Relaxed surfaces of Fe3Mn13 (P4/mmm)

Miller indices refer to the conventional cell with roughly a = 5.2 Å, c = 7.2 Å. A slab's termination, or an adsorbate's site, needn't be the most stable one. Unless it was free, the lattice is the bulk crystal's, which may come from another functional.

A (101) slab with Fe2Mn6 beyond the crystal's formula (8 Fe and 32 Mn atoms, net moment 57.8 μB), relaxed in r2SCAN:
40
Lattice="5.4005 0 0 0 9.0558 0 0 0 22.9991" pbc="T T F"
Mn 1.361 0.66 7.027
Mn 4.039 0.66 7.027
Mn 1.327 5.189 7.079
Mn 4.073 5.189 7.079
Mn 0 7.455 7.124
Mn 2.7 2.925 7.178
Fe 2.7 7.527 7.243
Fe 0 2.996 7.282
Mn 0 1.282 9.284
Mn 2.7 1.305 9.304
Fe 0 5.832 9.301
Mn 2.7 5.821 9.282
Mn 1.334 8.07 9.329
Mn 4.067 8.07 9.329
Mn 1.342 3.612 9.362
Mn 4.058 3.612 9.362
Mn 1.337 1.975 11.519
Mn 4.064 1.975 11.519
Mn 0 4.225 11.5
Fe 2.7 4.225 11.5
Mn 1.337 6.474 11.48
Mn 4.064 6.474 11.48
Fe 0 8.753 11.5
Mn 2.7 8.753 11.5
Mn 1.342 4.837 13.637
Mn 4.058 4.837 13.637
Mn 1.334 0.38 13.67
Mn 4.067 0.38 13.67
Fe 0 2.617 13.698
Mn 2.7 2.629 13.717
Mn 2.7 7.145 13.695
Mn 0 7.168 13.715
Fe 0 5.454 15.717
Fe 2.7 0.922 15.756
Mn 2.7 5.524 15.821
Mn 0 0.995 15.875
Mn 1.327 3.26 15.92
Mn 4.073 3.26 15.92
Mn 1.361 7.79 15.972
Mn 4.039 7.79 15.972

A (101) slab with Fe6Mn10 beyond the crystal's formula (18 Fe and 62 Mn atoms, net moment 115 μB), relaxed in r2SCAN:
80
Lattice="9.0558 0 0 0 10.801 0 0 0 27.2853" pbc="T T F"
Mn 0.62 4.036 9.143
Mn 0.599 1.324 9.157
Mn 5.215 1.294 9.168
Mn 5.178 6.702 9.183
Mn 0.632 6.768 9.156
Mn 0.619 9.468 9.212
Mn 5.187 9.457 9.22
Mn 2.854 2.719 9.324
Mn 5.137 4.001 9.255
Mn 7.418 5.375 9.263
Mn 2.908 8.109 9.306
Fe 2.946 0.027 9.395
Fe 7.471 2.642 9.438
Fe 2.973 5.406 9.413
Fe 7.471 8.204 9.369
Fe 7.437 10.774 9.36
Mn 3.652 1.371 11.446
Mn 1.32 2.698 11.446
Mn 1.279 5.41 11.414
Fe 5.828 5.397 11.441
Mn 8.05 6.753 11.438
Mn 1.309 8.1 11.444
Mn 5.803 8.088 11.44
Fe 5.907 10.8 11.401
Mn 1.314 0.006 11.452
Mn 8.097 1.318 11.488
Mn 5.83 2.718 11.477
Mn 3.595 4.08 11.518
Mn 8.072 4.07 11.456
Mn 3.61 6.751 11.491
Mn 3.606 9.474 11.472
Mn 8.075 9.478 11.494
Mn 6.482 1.326 13.631
Fe 4.225 2.7 13.643
Mn 8.753 2.7 13.643
Mn 6.458 4.062 13.635
Fe 8.738 5.405 13.613
Mn 6.47 6.742 13.622
Fe 4.225 8.101 13.643
Mn 8.753 8.101 13.643
Mn 6.47 9.455 13.634
Mn 4.237 10.8 13.61
Mn 1.992 1.338 13.651
Mn 1.967 4.075 13.654
Mn 4.213 5.402 13.675
Mn 1.98 6.747 13.652
Mn 1.98 9.46 13.664
Fe 8.767 10.797 13.672
Fe 2.622 0.004 15.844
Mn 0.378 1.33 15.829
Mn 4.854 1.32 15.767
Mn 2.62 2.683 15.808
Mn 7.129 2.702 15.84
Mn 4.798 4.029 15.839
Mn 0.352 4.083 15.797
Mn 7.136 5.394 15.833
Mn 0.374 6.723 15.791
Mn 4.844 6.727 15.813
Mn 2.647 8.113 15.846
Mn 7.141 8.102 15.841
Mn 0.4 9.449 15.847
Mn 4.84 9.45 15.794
Fe 2.543 5.402 15.885
Mn 7.171 10.792 15.871
Fe 0.978 2.758 17.847
Fe 1.013 5.428 17.925
Fe 5.504 5.374 17.89
Fe 0.979 7.998 17.917
Fe 5.477 10.796 17.872
Mn 1.031 0.026 18.023
Mn 3.313 1.399 18.031
Mn 5.596 2.682 17.961
Mn 5.542 8.093 17.979
Mn 7.83 1.365 18.142
Mn 3.234 4.106 18.117
Mn 7.851 4.077 18.128
Mn 3.262 6.744 18.065
Mn 7.831 6.733 18.074
Mn 7.818 9.434 18.129
Mn 3.272 9.5 18.102

A (101) slab with Fe2Mn14 beyond the crystal's formula (14 Fe and 66 Mn atoms, net moment 118.4 μB), relaxed in r2SCAN:
80
Lattice="9.0558 0 0 0 10.801 0 0 0 22.9991" pbc="T T F"
Mn 0.648 1.36 7.016
Mn 0.574 4.022 7.031
Mn 5.23 4.073 7.041
Mn 2.943 5.401 7.021
Mn 5.23 6.728 7.041
Mn 0.574 6.779 7.031
Mn 0.648 9.441 7.016
Mn 7.441 0 7.135
Mn 5.175 1.332 7.076
Mn 7.432 5.401 7.131
Mn 5.175 9.469 7.076
Mn 2.92 2.701 7.169
Mn 2.92 8.1 7.169
Fe 2.979 0 7.281
Fe 7.499 2.678 7.267
Fe 7.499 8.123 7.267
Mn 1.276 0 9.28
Fe 5.824 0 9.297
Mn 8.07 1.328 9.343
Mn 1.299 2.701 9.297
Mn 5.821 2.698 9.288
Mn 8.065 4.071 9.337
Mn 1.301 5.401 9.251
Fe 5.837 5.401 9.306
Mn 8.065 6.73 9.337
Mn 1.299 8.1 9.297
Mn 5.821 8.103 9.288
Mn 8.07 9.473 9.343
Mn 3.604 1.338 9.357
Mn 3.618 4.047 9.357
Mn 3.618 6.754 9.357
Mn 3.604 9.463 9.357
Mn 4.223 0 11.499
Fe 8.751 0 11.512
Mn 1.974 1.337 11.514
Mn 6.473 1.332 11.487
Fe 4.225 2.7 11.5
Mn 8.753 2.7 11.5
Mn 1.977 4.068 11.512
Mn 6.476 4.064 11.485
Mn 4.227 5.401 11.5
Fe 8.754 5.401 11.487
Mn 1.977 6.733 11.512
Mn 6.476 6.737 11.485
Fe 4.225 8.101 11.5
Mn 8.753 8.101 11.5
Mn 1.974 9.464 11.514
Mn 6.473 9.469 11.487
Mn 4.832 1.353 13.642
Mn 4.845 4.063 13.642
Mn 4.845 6.738 13.642
Mn 4.832 9.448 13.642
Fe 2.613 0 13.693
Mn 7.149 0 13.748
Mn 0.384 1.329 13.662
Mn 2.628 2.702 13.711
Mn 7.151 2.699 13.702
Mn 0.38 4.072 13.656
Fe 2.625 5.401 13.702
Mn 7.174 5.401 13.719
Mn 0.38 6.729 13.656
Mn 2.628 8.099 13.711
Mn 7.151 8.102 13.702
Mn 0.384 9.472 13.662
Fe 0.951 2.723 15.733
Fe 5.471 5.401 15.718
Fe 0.951 8.078 15.733
Mn 5.53 2.699 15.831
Mn 5.53 8.102 15.831
Mn 1.017 0 15.868
Mn 3.274 4.068 15.923
Mn 1.009 5.401 15.864
Mn 3.274 6.733 15.923
Mn 5.507 0 15.978
Mn 3.22 1.328 15.958
Mn 7.875 1.379 15.969
Mn 7.802 4.04 15.983
Mn 7.802 6.761 15.983
Mn 7.875 9.422 15.969
Mn 3.22 9.473 15.958

A (101) slab with FeMn7 beyond the crystal's formula (7 Fe and 33 Mn atoms, net moment 58.8 μB), relaxed in r2SCAN:
40
Lattice="5.4005 0 0 0 9.0558 0 0 0 22.9701" pbc="T T F"
Mn 2.7 1.33 6.98
Mn 1.337 3.662 7.016
Mn 4.064 3.662 7.016
Mn 0 1.345 7.112
Mn 2.7 5.851 7.141
Mn 1.323 8.078 7.082
Mn 4.078 8.078 7.082
Fe 0 5.853 7.302
Mn 1.34 1.975 9.3
Mn 4.061 1.975 9.3
Mn 0 4.216 9.305
Fe 2.7 4.232 9.301
Mn 1.36 6.484 9.314
Mn 4.041 6.484 9.314
Fe 0 8.745 9.301
Mn 2.7 8.759 9.266
Mn 1.345 0.384 11.476
Mn 4.055 0.384 11.476
Fe 0 2.615 11.485
Mn 2.7 2.615 11.485
Mn 1.345 4.845 11.494
Mn 4.055 4.845 11.494
Mn 0 7.142 11.485
Mn 2.7 7.142 11.485
Mn 0 1.013 13.665
Fe 2.7 0.997 13.669
Mn 1.34 3.254 13.67
Mn 4.061 3.254 13.67
Fe 0 5.539 13.67
Mn 2.7 5.526 13.704
Mn 1.36 7.8 13.656
Mn 4.041 7.8 13.656
Fe 0 8.432 15.668
Mn 2.7 8.434 15.829
Mn 0 3.884 15.858
Mn 1.323 6.207 15.888
Mn 4.078 6.207 15.888
Mn 1.337 1.567 15.954
Mn 4.064 1.567 15.954
Mn 2.7 3.899 15.99

A (101) slab with Mn8 beyond the crystal's formula (6 Fe and 34 Mn atoms, net moment 60.2 μB), relaxed in r2SCAN:
40
Lattice="5.4005 0 0 0 9.0558 0 0 0 22.9991" pbc="T T F"
Mn 1.353 0.551 7.007
Mn 4.047 0.551 7.007
Mn 0 2.872 7.006
Mn 1.371 5.229 7.022
Mn 4.029 5.229 7.022
Mn 2.7 2.901 7.146
Mn 0 7.403 7.153
Fe 2.7 7.421 7.313
Mn 0 1.287 9.259
Mn 2.7 1.287 9.277
Mn 1.347 3.61 9.335
Mn 4.053 3.61 9.335
Fe 0 5.831 9.3
Mn 2.7 5.821 9.323
Mn 1.324 8.059 9.35
Mn 4.077 8.059 9.35
Mn 1.332 1.977 11.497
Mn 4.069 1.977 11.497
Mn 0 4.225 11.5
Fe 2.7 4.225 11.5
Mn 1.332 6.473 11.502
Mn 4.069 6.473 11.502
Fe 0 8.753 11.5
Mn 2.7 8.753 11.5
Mn 1.324 0.39 13.649
Mn 4.077 0.39 13.649
Fe 0 2.618 13.699
Mn 2.7 2.629 13.676
Mn 1.347 4.839 13.664
Mn 4.053 4.839 13.664
Mn 0 7.163 13.74
Mn 2.7 7.163 13.722
Fe 2.7 1.029 15.686
Mn 0 1.047 15.846
Mn 2.7 5.549 15.853
Mn 1.371 3.22 15.978
Mn 4.029 3.22 15.978
Mn 0 5.577 15.993
Mn 1.353 7.899 15.993
Mn 4.047 7.899 15.993

A (101) slab with Mn16 beyond the crystal's formula (12 Fe and 68 Mn atoms, net moment 120.5 μB), relaxed in r2SCAN:
80
Lattice="9.0558 0 0 0 10.801 0 0 0 22.9701" pbc="T T F"
Mn 1.352 2.672 6.985
Mn 5.877 5.401 6.952
Mn 1.352 8.129 6.985
Mn 1.347 0 7.126
Mn 8.078 1.315 7.098
Mn 3.643 1.373 7.05
Mn 5.86 2.706 7.112
Mn 3.579 4.009 7.083
Mn 8.126 4.09 7.088
Mn 1.337 5.401 7.118
Mn 8.126 6.711 7.088
Mn 3.579 6.792 7.083
Mn 5.86 8.095 7.112
Mn 3.643 9.428 7.05
Mn 8.078 9.487 7.098
Fe 5.894 0 7.268
Mn 4.213 0 9.287
Fe 8.742 0 9.312
Mn 1.965 1.337 9.318
Mn 6.479 1.355 9.309
Fe 4.222 2.694 9.308
Mn 8.758 2.698 9.273
Mn 6.465 4.043 9.29
Mn 1.956 4.064 9.315
Mn 4.227 5.401 9.251
Fe 8.741 5.401 9.322
Mn 1.956 6.737 9.315
Mn 6.465 6.758 9.29
Fe 4.222 8.107 9.308
Mn 8.758 8.103 9.273
Mn 6.479 9.446 9.309
Mn 1.965 9.464 9.318
Fe 2.62 0 11.496
Mn 7.142 0 11.488
Mn 0.384 1.339 11.496
Mn 4.849 1.345 11.484
Mn 2.615 2.7 11.485
Mn 7.142 2.7 11.485
Mn 0.38 4.055 11.486
Mn 4.845 4.061 11.475
Fe 2.609 5.401 11.474
Mn 7.143 5.401 11.482
Mn 0.38 6.746 11.486
Mn 4.845 6.74 11.475
Mn 2.615 8.101 11.485
Mn 7.142 8.101 11.485
Mn 0.384 9.462 11.496
Mn 4.849 9.456 11.484
Fe 5.544 0 13.648
Mn 1.002 0 13.719
Mn 3.273 1.337 13.655
Mn 7.82 1.358 13.68
Fe 1.007 2.706 13.662
Mn 5.527 2.702 13.697
Mn 7.806 4.046 13.661
Mn 3.264 4.063 13.652
Mn 1.016 5.401 13.683
Fe 5.543 5.401 13.658
Mn 3.264 6.738 13.652
Mn 7.806 6.755 13.661
Fe 1.007 8.095 13.662
Mn 5.527 8.099 13.697
Mn 7.82 9.443 13.68
Mn 3.273 9.464 13.655
Fe 8.39 5.401 15.702
Mn 3.882 5.401 15.844
Mn 3.892 0 15.852
Mn 6.158 1.31 15.882
Mn 1.65 1.392 15.887
Mn 8.424 2.694 15.858
Mn 1.586 4.027 15.92
Mn 6.207 4.086 15.872
Mn 6.207 6.715 15.872
Mn 1.586 6.774 15.92
Mn 8.424 8.107 15.858
Mn 1.65 9.409 15.887
Mn 6.158 9.491 15.882
Mn 8.407 0 16.018
Mn 3.877 2.728 15.985
Mn 3.877 8.073 15.985

A (101) slab with FeMn31 beyond the crystal's formula (10 Fe and 70 Mn atoms, net moment 123.3 μB), relaxed in r2SCAN:
80
Lattice="9.0558 0 0 0 10.801 0 0 0 22.9991" pbc="T T F"
Mn 2.861 0.042 7.015
Mn 0.549 1.345 7.023
Mn 5.248 1.374 7.026
Mn 5.248 4.026 7.026
Mn 0.549 4.056 7.023
Mn 2.861 5.359 7.015
Mn 0.628 6.731 6.997
Mn 7.391 8.101 6.999
Mn 0.628 9.471 6.997
Mn 7.409 5.411 7.116
Mn 5.152 6.763 7.052
Mn 2.883 8.101 7.137
Mn 5.152 9.438 7.052
Mn 7.409 10.79 7.116
Mn 2.911 2.7 7.161
Fe 7.418 2.7 7.322
Fe 5.829 0.002 9.293
Mn 3.618 1.346 9.343
Mn 8.067 1.322 9.345
Mn 1.293 2.7 9.281
Mn 5.828 2.7 9.327
Mn 3.618 4.055 9.343
Mn 8.067 4.079 9.345
Mn 1.299 5.405 9.282
Fe 5.829 5.399 9.293
Mn 8.05 6.726 9.313
Mn 3.603 6.756 9.341
Mn 1.287 8.101 9.298
Mn 5.834 8.101 9.294
Mn 3.603 9.445 9.341
Mn 8.05 9.475 9.313
Mn 1.299 10.796 9.282
Mn 1.975 1.332 11.5
Mn 6.475 1.332 11.499
Fe 4.225 2.7 11.5
Mn 8.753 2.7 11.5
Mn 1.975 4.069 11.5
Mn 6.475 4.069 11.499
Mn 4.225 5.403 11.5
Fe 8.753 5.414 11.5
Mn 1.979 6.74 11.518
Mn 6.471 6.74 11.481
Fe 4.225 8.101 11.5
Mn 8.753 8.101 11.5
Mn 1.979 9.462 11.518
Mn 6.471 9.462 11.481
Mn 4.225 10.799 11.5
Fe 8.753 10.788 11.5
Fe 2.62 0.002 13.706
Mn 0.383 1.322 13.654
Mn 4.831 1.346 13.656
Mn 2.622 2.7 13.672
Mn 7.156 2.7 13.718
Mn 0.383 4.079 13.654
Mn 4.831 4.055 13.656
Fe 2.62 5.399 13.706
Mn 7.151 5.405 13.717
Mn 0.4 6.726 13.687
Mn 4.846 6.756 13.658
Mn 2.616 8.101 13.705
Mn 7.163 8.101 13.701
Mn 4.846 9.445 13.658
Mn 0.4 9.475 13.687
Mn 7.151 10.796 13.717
Fe 1.032 2.7 15.677
Mn 5.539 2.7 15.838
Mn 1.041 5.411 15.883
Mn 3.298 6.763 15.947
Mn 5.567 8.101 15.862
Mn 3.298 9.438 15.947
Mn 1.041 10.79 15.883
Mn 5.588 0.042 15.984
Mn 7.9 1.345 15.976
Mn 3.201 1.374 15.973
Mn 3.201 4.026 15.973
Mn 7.9 4.056 15.976
Mn 5.588 5.359 15.984
Mn 7.822 6.731 16.002
Mn 1.059 8.101 16
Mn 7.822 9.471 16.002

A (101) slab with Fe2Mn22 beyond the crystal's formula (5 Fe and 35 Mn atoms, net moment 61.1 μB), relaxed in r2SCAN:
40
Lattice="5.4005 0 0 0 9.0558 0 0 0 22.9701" pbc="T T F"
Mn 2.7 1.339 7.002
Mn 0 5.867 6.961
Mn 0 1.329 7.13
Mn 1.389 3.58 7.083
Mn 4.011 3.58 7.083
Mn 2.7 5.855 7.098
Mn 1.312 8.113 7.099
Mn 4.088 8.113 7.099
Mn 1.335 1.953 9.322
Mn 4.065 1.953 9.322
Mn 0 4.225 9.252
Fe 2.7 4.212 9.306
Mn 1.356 6.462 9.288
Mn 4.045 6.462 9.288
Fe 0 8.737 9.326
Mn 2.7 8.758 9.29
Mn 1.339 0.382 11.501
Mn 4.061 0.382 11.501
Fe 0 2.615 11.485
Mn 2.7 2.615 11.485
Mn 1.339 4.847 11.469
Mn 4.061 4.847 11.469
Mn 0 7.142 11.485
Mn 2.7 7.142 11.485
Mn 1.335 3.276 13.648
Mn 4.065 3.276 13.648
Fe 0 5.548 13.644
Mn 0 1.004 13.718
Fe 2.7 1.017 13.664
Mn 2.7 5.526 13.681
Mn 1.356 7.823 13.682
Mn 4.045 7.823 13.682
Mn 0 3.9 15.841
Mn 1.389 1.649 15.887
Mn 4.011 1.649 15.887
Mn 1.312 6.172 15.871
Mn 4.088 6.172 15.871
Mn 2.7 8.43 15.872
Mn 2.7 3.89 15.968
Mn 0 8.418 16.009

A (101) slab with FeMn23 beyond the crystal's formula (4 Fe and 36 Mn atoms, net moment 63.3 μB), relaxed in r2SCAN:
40
Lattice="5.4005 0 0 0 9.0558 0 0 0 22.9991" pbc="T T F"
Mn 1.326 0.618 7.006
Mn 4.074 0.618 7.006
Mn 0 2.851 7.043
Mn 2.7 7.384 6.987
Mn 2.7 2.881 7.143
Mn 1.365 5.162 7.058
Mn 4.036 5.162 7.058
Mn 0 7.404 7.075
Mn 0 1.308 9.304
Mn 2.7 1.296 9.302
Fe 0 5.824 9.286
Mn 2.7 5.842 9.295
Mn 1.325 8.054 9.306
Mn 4.076 8.054 9.306
Mn 1.356 3.612 9.35
Mn 4.044 3.612 9.35
Mn 1.339 1.976 11.522
Mn 4.061 1.976 11.522
Mn 0 4.225 11.5
Fe 2.7 4.225 11.5
Mn 1.339 6.474 11.477
Mn 4.061 6.474 11.477
Fe 0 8.753 11.5
Mn 2.7 8.753 11.5
Mn 1.356 4.838 13.649
Mn 4.044 4.838 13.649
Mn 1.325 0.395 13.693
Mn 4.076 0.395 13.693
Fe 0 2.626 13.714
Mn 2.7 2.608 13.704
Mn 0 7.142 13.695
Mn 2.7 7.154 13.697
Mn 0 1.045 15.924
Mn 1.365 3.287 15.941
Mn 4.036 3.287 15.941
Mn 2.7 5.569 15.856
Mn 2.7 1.066 16.012
Mn 0 5.598 15.957
Mn 1.326 7.832 15.993
Mn 4.074 7.832 15.993

A (101) slab with Fe2Mn20 beyond the crystal's formula (8 Fe and 46 Mn atoms, net moment 74 μB), relaxed in r2SCAN:
54
Lattice="5.4005 0 0 0 9.0558 0 0 0 27.3052" pbc="T T F"
Mn 2.701 1.554 6.945
Mn 2.7 6.066 7.026
Mn 1.344 8.327 7.142
Mn 4.056 8.327 7.142
Mn 0 1.571 7.184
Mn 1.354 3.905 7.254
Mn 4.047 3.905 7.254
Mn 1.332 6.448 9.142
Mn 4.068 6.448 9.143
Fe 0 8.791 9.326
Mn 2.7 8.796 9.314
Mn 1.349 2.024 9.36
Mn 4.051 2.024 9.36
Mn 0 4.228 9.399
Fe 2.701 4.3 9.371
Mn 0 7.121 11.422
Mn 2.7 7.131 11.406
Mn 1.347 0.382 11.498
Mn 4.054 0.382 11.498
Fe 0 2.615 11.528
Mn 2.7 2.632 11.504
Mn 1.341 4.846 11.481
Mn 4.059 4.846 11.481
Mn 1.344 7.799 13.635
Mn 4.056 7.799 13.635
Mn 0 1.004 13.653
Fe 2.7 1.004 13.653
Mn 1.344 3.265 13.67
Mn 4.056 3.266 13.67
Fe 0 5.532 13.653
Mn 2.7 5.532 13.653
Mn 1.347 1.627 15.807
Mn 4.054 1.627 15.807
Mn 1.341 6.218 15.824
Mn 4.059 6.218 15.824
Fe 0 8.449 15.777
Mn 2.7 8.432 15.801
Mn 0 3.944 15.883
Mn 2.7 3.933 15.899
Mn 0 6.836 17.906
Fe 2.701 6.765 17.934
Mn 1.349 9.04 17.945
Mn 4.051 9.04 17.945
Fe 0 2.273 17.979
Mn 2.7 2.268 17.992
Mn 1.332 4.616 18.163
Mn 4.068 4.616 18.163
Mn 0 0.438 20.121
Mn 1.354 7.159 20.051
Mn 4.047 7.159 20.051
Mn 1.344 2.738 20.163
Mn 4.056 2.738 20.163
Mn 2.7 4.998 20.28
Mn 2.701 0.454 20.36

A (101) slab with FeMn21 beyond the crystal's formula (7 Fe and 47 Mn atoms, net moment 62.3 μB), relaxed in r2SCAN:
54
Lattice="5.4005 0 0 0 9.0558 0 0 0 31.6204" pbc="T T F"
Mn 1.301 0.941 9.179
Mn 3.998 0.942 9.18
Mn 2.65 7.747 9.25
Mn 5.35 7.728 9.231
Mn 2.648 3.188 9.307
Mn 1.287 5.469 9.312
Mn 4.012 5.468 9.311
Mn 5.35 1.393 11.432
Mn 1.287 3.692 11.434
Mn 4.012 3.692 11.433
Mn 2.649 1.412 11.469
Mn 2.65 5.926 11.49
Fe 5.35 5.945 11.505
Mn 1.271 8.156 11.451
Mn 4.029 8.156 11.45
Fe 2.65 4.314 13.629
Mn 5.35 4.323 13.633
Mn 1.3 6.573 13.638
Mn 4 6.573 13.638
Fe 5.35 8.844 13.633
Mn 2.65 8.858 13.637
Mn 1.277 2.073 13.665
Mn 4.023 2.074 13.664
Mn 1.287 0.486 15.828
Mn 4.013 0.487 15.828
Mn 2.65 2.717 15.811
Fe 5.351 2.718 15.818
Mn 1.291 4.954 15.8
Mn 4.009 4.954 15.8
Mn 5.35 7.25 15.817
Mn 2.65 7.253 15.809
Fe 2.65 1.118 18.002
Mn 5.351 1.105 18.046
Mn 1.282 3.345 17.964
Mn 4.018 3.345 17.965
Mn 2.65 5.641 17.971
Fe 5.351 5.642 17.984
Mn 1.3 7.929 17.993
Mn 4.001 7.929 17.993
Mn 2.648 4.067 20.135
Mn 2.65 8.534 20.086
Fe 5.352 8.474 20.13
Mn 5.352 3.997 20.181
Mn 1.274 6.326 20.153
Mn 4.027 6.326 20.153
Mn 1.338 1.674 20.271
Mn 3.962 1.674 20.271
Mn 1.303 8.298 22.241
Mn 3.999 8.297 22.241
Mn 2.652 5.99 22.309
Mn 5.35 1.458 22.369
Mn 1.32 3.708 22.419
Mn 3.985 3.71 22.415
Mn 5.352 6.018 22.378

A (101) slab with FeMn9 beyond the crystal's formula (7 Fe and 35 Mn atoms, net moment 67.9 μB), relaxed in r2SCAN:
42
Lattice="5.4005 0 0 0 9.0558 0 0 0 27.3342" pbc="T T F"
Mn 0.513 5.815 7.39
Mn 2.703 1.29 9.084
Mn 4.073 3.682 9.169
Mn 2.689 5.86 9.243
Mn 1.319 8.047 9.228
Mn 4.073 8.047 9.209
Mn 0.008 1.331 9.253
Mn 1.332 3.67 9.253
Fe 5.356 5.861 9.626
Mn 4.06 1.979 11.446
Fe 5.4 8.749 11.449
Mn 2.702 8.756 11.418
Mn 1.346 1.967 11.462
Fe 2.703 4.25 11.475
Mn 5.399 4.219 11.526
Mn 1.378 6.508 11.519
Mn 4.023 6.508 11.522
Mn 1.353 0.379 13.642
Mn 4.055 0.382 13.635
Fe 0 2.615 13.667
Mn 2.7 2.615 13.667
Mn 1.346 4.847 13.699
Mn 4.048 4.85 13.692
Mn 0 7.142 13.667
Mn 2.7 7.142 13.667
Mn 0.002 1.01 15.808
Mn 1.378 7.777 15.812
Mn 4.023 7.776 15.816
Fe 2.698 0.979 15.859
Mn 1.34 3.25 15.888
Mn 4.055 3.262 15.872
Fe 0.001 5.536 15.885
Mn 2.699 5.528 15.916
Fe 0.045 8.424 17.709
Mn 4.069 1.559 18.081
Mn 5.393 3.898 18.081
Mn 1.327 6.238 18.126
Mn 4.082 6.238 18.106
Mn 2.711 8.425 18.091
Mn 1.328 1.547 18.165
Mn 2.697 3.939 18.251
Mn 4.888 8.47 19.944
